Relaxed structures: Fm-3m SrF2(110) on I4/mmm XeF2(110)

5 cells of SrF2(110) on 6 of XeF2(110), with [001] along [1-10]; the film is strained by +3.3% and +0.7% in the plane and −1.7% along its normal. The learned potential PET-MAD placed the film on the substrate, for up to three pairs of terminations. DFT then relaxed up to 6 Å on each side of the interface, with the rest of the substrate held and the rest of the film rigid, and the same atoms of each slab alone.

The interface (174 F, 45 Sr and 42 Xe atoms), relaxed in r2SCAN+rVV10:
261
Lattice="3.7082 4.4807 0 -16.2428 13.4422 0 0 0 50.4" pbc="T T F"
F 0.703 3.189 6.869
Xe -0.857 4.483 6.909
Xe 3.704 4.483 6.909
F -2.419 5.776 6.897
F 2.142 5.776 6.897
F -4.711 7.67 6.869
F -0.15 7.67 6.869
Xe -6.271 8.963 6.909
Xe -1.71 8.963 6.909
F -12.394 10.257 6.897
F -7.833 10.257 6.897
F -3.272 10.257 6.897
F -10.125 12.151 6.869
F -5.564 12.151 6.869
Xe -11.686 13.444 6.909
Xe -7.125 13.444 6.909
F -13.247 14.737 6.897
F -10.978 16.631 6.869
Xe 1.848 2.237 9.912
F 0.286 3.535 9.892
F -1.999 5.427 9.899
F 2.562 5.427 9.899
Xe -3.566 6.718 9.912
Xe 0.995 6.718 9.912
F -5.129 8.016 9.892
F -0.567 8.016 9.892
F -7.414 9.908 9.899
F -2.852 9.908 9.899
Xe -8.98 11.199 9.912
Xe -4.419 11.199 9.912
F -10.543 12.497 9.892
F -5.982 12.497 9.892
F -12.828 14.388 9.899
F -8.267 14.388 9.899
Xe -9.833 15.68 9.912
F -11.396 16.978 9.892
Xe 0 0 12.885
F -1.558 1.289 12.885
F -3.856 3.191 12.885
F 0.705 3.191 12.885
Xe -5.414 4.481 12.885
Xe -0.853 4.481 12.885
F -6.972 5.77 12.885
F -2.411 5.77 12.885
F -9.27 7.672 12.885
F -4.709 7.672 12.885
Xe -10.828 8.961 12.885
Xe -6.267 8.961 12.885
F -12.387 10.251 12.885
F -7.825 10.251 12.885
F -14.685 12.153 12.885
F -10.123 12.153 12.885
Xe -11.682 13.442 12.885
F -13.24 14.732 12.885
F -1.149 0.951 15.793
Xe -2.707 2.24 15.793
Xe 1.854 2.24 15.793
F -4.265 3.53 15.793
F 0.296 3.53 15.793
F -6.563 5.432 15.793
F -2.002 5.432 15.793
Xe -8.121 6.721 15.793
Xe -3.56 6.721 15.793
F -9.68 8.011 15.793
F -5.118 8.011 15.793
F -11.977 9.912 15.793
F -7.416 9.912 15.793
Xe -13.536 11.202 15.793
Xe -8.974 11.202 15.793
F -15.094 12.491 15.793
F -10.533 12.491 15.793
F -12.831 14.393 15.793
Xe 0 0 18.701
F -1.558 1.289 18.701
F -3.856 3.191 18.701
F 0.705 3.191 18.701
Xe -5.414 4.481 18.701
Xe -0.853 4.481 18.701
F -6.972 5.77 18.701
F -2.411 5.77 18.701
F -9.27 7.672 18.701
F -4.709 7.672 18.701
Xe -10.828 8.961 18.701
Xe -6.267 8.961 18.701
F -12.387 10.251 18.701
F -7.825 10.251 18.701
F -14.685 12.153 18.701
F -10.123 12.153 18.701
Xe -11.682 13.442 18.701
F -13.24 14.732 18.701
F -1.155 0.96 21.626
Xe -2.703 2.244 21.611
F -4.254 3.525 21.622
F 0.312 3.524 21.557
F -2.01 5.445 21.563
Xe -3.564 6.729 21.623
Xe -14.378 15.677 21.613
F -6.56 5.448 21.671
Xe -8.114 6.729 21.698
F -9.659 8.014 21.709
F -5.112 8.01 21.675
F -11.978 9.926 21.699
Xe -13.526 11.208 21.691
F -15.08 12.491 21.666
F -12.829 14.399 21.674
F -7.406 9.924 21.751
Xe -8.959 11.213 21.757
F -10.517 12.498 21.753
Xe -0.85 4.483 24.311
F 0.698 3.208 24.366
F -2.391 5.764 24.364
F -6.851 5.681 24.605
F -14.791 12.249 24.598
Xe -0.1 0.091 24.699
F -1.642 1.37 24.715
F -3.754 3.121 24.715
Xe -5.298 4.399 24.71
Xe -6.121 8.843 24.663
F -7.678 10.132 24.719
F -10.252 12.27 24.72
Xe -11.811 13.559 24.662
F -9.261 7.677 24.757
Xe -10.824 8.96 24.751
F -12.377 10.255 24.765
F -4.567 7.558 24.852
F -13.364 14.845 24.851
F -0.09 2.092 27.504
F 1.637 4.181 27.503
F -3.322 4.766 27.504
F -1.593 6.855 27.504
F -6.569 7.475 27.528
F -4.861 9.539 27.528
F -13.064 12.852 27.53
F -11.358 14.913 27.53
Sr -4.078 7.153 27.581
F -9.829 10.149 27.56
F -8.097 12.241 27.559
Sr -13.848 15.237 27.581
Sr -0.842 4.473 27.703
Sr -7.366 9.873 27.664
Sr -10.56 12.516 27.662
Sr -1.066 0.884 29.428
Sr -4.325 3.581 29.429
Sr -7.561 6.26 29.417
Sr -14.072 11.648 29.417
F -1.792 3.324 29.544
F 0.109 5.621 29.544
F -5.023 6.017 29.489
F -3.14 8.293 29.489
F -8.289 8.708 29.532
Sr -10.817 8.954 29.476
F -6.395 10.998 29.532
F -11.531 11.392 29.531
F -9.637 13.68 29.531
F -14.785 14.096 29.489
F -12.902 16.371 29.489
F -0.128 2.023 31.489
F 1.699 4.23 31.489
Sr -0.842 4.473 31.538
F -3.382 4.716 31.489
F -1.556 6.922 31.489
Sr -4.09 7.162 31.507
F -6.623 7.398 31.487
F -4.796 9.605 31.487
Sr -7.33 9.843 31.529
F -9.872 10.096 31.504
F -8.055 12.292 31.504
Sr -10.595 12.545 31.529
F -13.13 12.783 31.487
F -11.303 14.991 31.487
Sr -13.836 15.227 31.507
Sr -1.071 0.888 33.501
F -1.783 3.337 33.501
Sr -4.32 3.576 33.501
F 0.1 5.61 33.501
F -5.031 6.026 33.501
Sr -7.568 6.265 33.501
F -3.149 8.298 33.501
F -8.28 8.714 33.501
Sr -10.817 8.953 33.501
F -6.397 10.987 33.501
F -11.529 11.403 33.501
Sr -14.065 11.642 33.501
F -9.646 13.675 33.501
F -14.777 14.091 33.501
F -12.895 16.363 33.501
F -0.13 2.025 35.507
F 1.696 4.233 35.507
Sr -0.841 4.472 35.507
F -3.379 4.714 35.507
F -1.553 6.922 35.507
Sr -4.09 7.161 35.507
F -6.627 7.402 35.507
F -4.802 9.61 35.507
Sr -7.338 9.849 35.507
F -9.876 10.091 35.507
F -8.05 12.299 35.507
Sr -10.587 12.538 35.507
F -13.124 12.779 35.507
F -11.299 14.987 35.507
Sr -13.835 15.226 35.507
Sr -1.071 0.888 37.513
F -1.783 3.337 37.513
Sr -4.32 3.576 37.513
F 0.1 5.61 37.513
F -5.031 6.026 37.513
Sr -7.568 6.265 37.513
F -3.149 8.298 37.513
F -8.28 8.714 37.513
Sr -10.817 8.953 37.513
F -6.397 10.987 37.513
F -11.529 11.403 37.513
Sr -14.065 11.642 37.513
F -9.646 13.675 37.513
F -14.777 14.091 37.513
F -12.895 16.363 37.513
F -0.13 2.025 39.534
F 1.698 4.234 39.534
Sr -0.842 4.473 39.497
F -3.379 4.714 39.534
F -1.551 6.923 39.534
Sr -4.091 7.162 39.497
F -6.627 7.402 39.534
F -4.799 9.611 39.534
Sr -7.34 9.85 39.497
F -9.876 10.091 39.534
F -8.048 12.3 39.534
Sr -10.588 12.539 39.497
F -13.124 12.779 39.534
F -11.296 14.988 39.534
Sr -13.837 15.227 39.497
F -1.786 3.331 41.503
F 0.106 5.615 41.502
F -5.035 6.019 41.503
F -3.143 8.303 41.502
F -8.283 8.708 41.503
F -6.391 10.992 41.502
F -11.532 11.396 41.503
F -9.64 13.68 41.502
F -14.78 14.085 41.503
F -12.888 16.368 41.502
Sr -1.071 0.887 41.596
Sr -4.32 3.576 41.596
Sr -7.568 6.264 41.596
Sr -10.817 8.953 41.596
Sr -14.065 11.641 41.596
Sr -0.84 4.471 43.371
Sr -4.088 7.159 43.371
Sr -7.337 9.848 43.371
Sr -10.585 12.536 43.371
Sr -13.834 15.224 43.371
F -0.065 2.099 43.498
F 1.634 4.154 43.493
F -3.313 4.788 43.498
F -1.614 6.842 43.493
F -6.562 7.476 43.498
F -4.863 9.531 43.493
F -9.81 10.165 43.498
F -8.111 12.219 43.493
F -13.059 12.853 43.498
F -11.36 14.908 43.493

The strained slab of Fm-3m SrF2(110) alone (90 F and 45 Sr atoms), relaxed in r2SCAN+rVV10:
135
Lattice="3.7082 4.4807 0 -16.2428 13.4422 0 0 0 30.24" pbc="T T F"
F -0.067 2.099 7.13
F 1.631 4.154 7.134
F -3.315 4.788 7.13
F -1.617 6.842 7.134
F -6.564 7.476 7.13
F -4.866 9.531 7.134
F -9.813 10.165 7.13
F -8.114 12.219 7.134
F -13.061 12.853 7.13
F -11.363 14.908 7.134
Sr -0.842 4.471 7.255
Sr -4.09 7.159 7.255
Sr -7.339 9.848 7.255
Sr -10.588 12.536 7.255
Sr -13.836 15.224 7.255
Sr 2.635 5.368 9.031
Sr -0.613 8.056 9.031
Sr -3.862 10.745 9.031
Sr -7.111 13.433 9.031
Sr -10.359 16.122 9.031
F -1.788 3.331 9.124
F 0.104 5.615 9.125
F -5.036 6.019 9.124
F -3.145 8.303 9.125
F -8.285 8.708 9.124
F -6.393 10.992 9.125
F -11.534 11.396 9.124
F -9.642 13.68 9.125
F -14.782 14.085 9.124
F -12.89 16.369 9.125
F -0.133 2.024 11.094
F 1.695 4.233 11.094
Sr -0.844 4.472 11.129
F -3.381 4.712 11.094
F -1.554 6.922 11.094
Sr -4.092 7.16 11.129
F -6.63 7.401 11.094
F -4.802 9.61 11.094
Sr -7.341 9.848 11.129
F -9.878 10.089 11.094
F -8.051 12.299 11.094
Sr -10.589 12.537 11.129
F -13.127 12.778 11.094
F -11.299 14.987 11.094
Sr -13.838 15.225 11.129
F -1.785 3.336 13.113
Sr 2.635 5.368 13.113
F 0.097 5.609 13.113
F -5.034 6.025 13.113
Sr -0.614 8.056 13.113
F -3.151 8.297 13.113
F -8.282 8.713 13.113
Sr -3.862 10.745 13.113
F -6.4 10.986 13.113
F -11.531 11.402 13.113
Sr -7.111 13.433 13.113
F -9.649 13.674 13.113
F -14.78 14.09 13.113
Sr -10.36 16.122 13.113
F -12.897 16.363 13.113
F -0.133 2.024 15.12
F 1.693 4.233 15.12
Sr -0.844 4.472 15.12
F -3.381 4.713 15.12
F -1.556 6.921 15.12
Sr -4.092 7.16 15.12
F -6.63 7.401 15.12
F -4.804 9.61 15.12
Sr -7.341 9.848 15.12
F -9.878 10.09 15.12
F -8.053 12.298 15.12
Sr -10.589 12.537 15.12
F -13.127 12.778 15.12
F -11.301 14.986 15.12
Sr -13.838 15.225 15.12
F -1.785 3.336 17.126
Sr 2.635 5.368 17.126
F 0.097 5.609 17.126
F -5.034 6.025 17.126
Sr -0.614 8.056 17.126
F -3.151 8.297 17.126
F -8.282 8.713 17.126
Sr -3.862 10.745 17.126
F -6.4 10.986 17.126
F -11.531 11.402 17.126
Sr -7.111 13.433 17.126
F -9.649 13.674 17.126
F -14.78 14.09 17.126
Sr -10.36 16.122 17.126
F -12.897 16.363 17.126
F -0.133 2.024 19.147
F 1.695 4.234 19.146
Sr -0.845 4.473 19.11
F -3.381 4.713 19.147
F -1.553 6.922 19.146
Sr -4.093 7.161 19.11
F -6.63 7.401 19.147
F -4.802 9.611 19.146
Sr -7.342 9.85 19.11
F -9.878 10.09 19.147
F -8.05 12.299 19.146
Sr -10.591 12.538 19.11
F -13.127 12.778 19.147
F -11.299 14.988 19.146
Sr -13.839 15.226 19.11
F -1.789 3.33 21.115
F 0.103 5.614 21.114
F -5.037 6.018 21.115
F -3.145 8.302 21.114
F -8.286 8.707 21.115
F -6.394 10.991 21.114
F -11.534 11.395 21.115
F -9.642 13.679 21.114
F -14.783 14.084 21.115
F -12.891 16.368 21.114
Sr 2.635 5.367 21.209
Sr -0.614 8.056 21.209
Sr -3.862 10.744 21.209
Sr -7.111 13.433 21.209
Sr -10.36 16.121 21.209
Sr -0.842 4.47 22.984
Sr -4.091 7.158 22.984
Sr -7.339 9.847 22.984
Sr -10.588 12.535 22.984
Sr -13.836 15.224 22.984
F -0.067 2.099 23.111
F 1.632 4.153 23.105
F -3.316 4.787 23.111
F -1.617 6.842 23.105
F -6.564 7.476 23.111
F -4.865 9.53 23.105
F -9.813 10.164 23.111
F -8.114 12.219 23.105
F -13.061 12.852 23.111
F -11.362 14.907 23.105
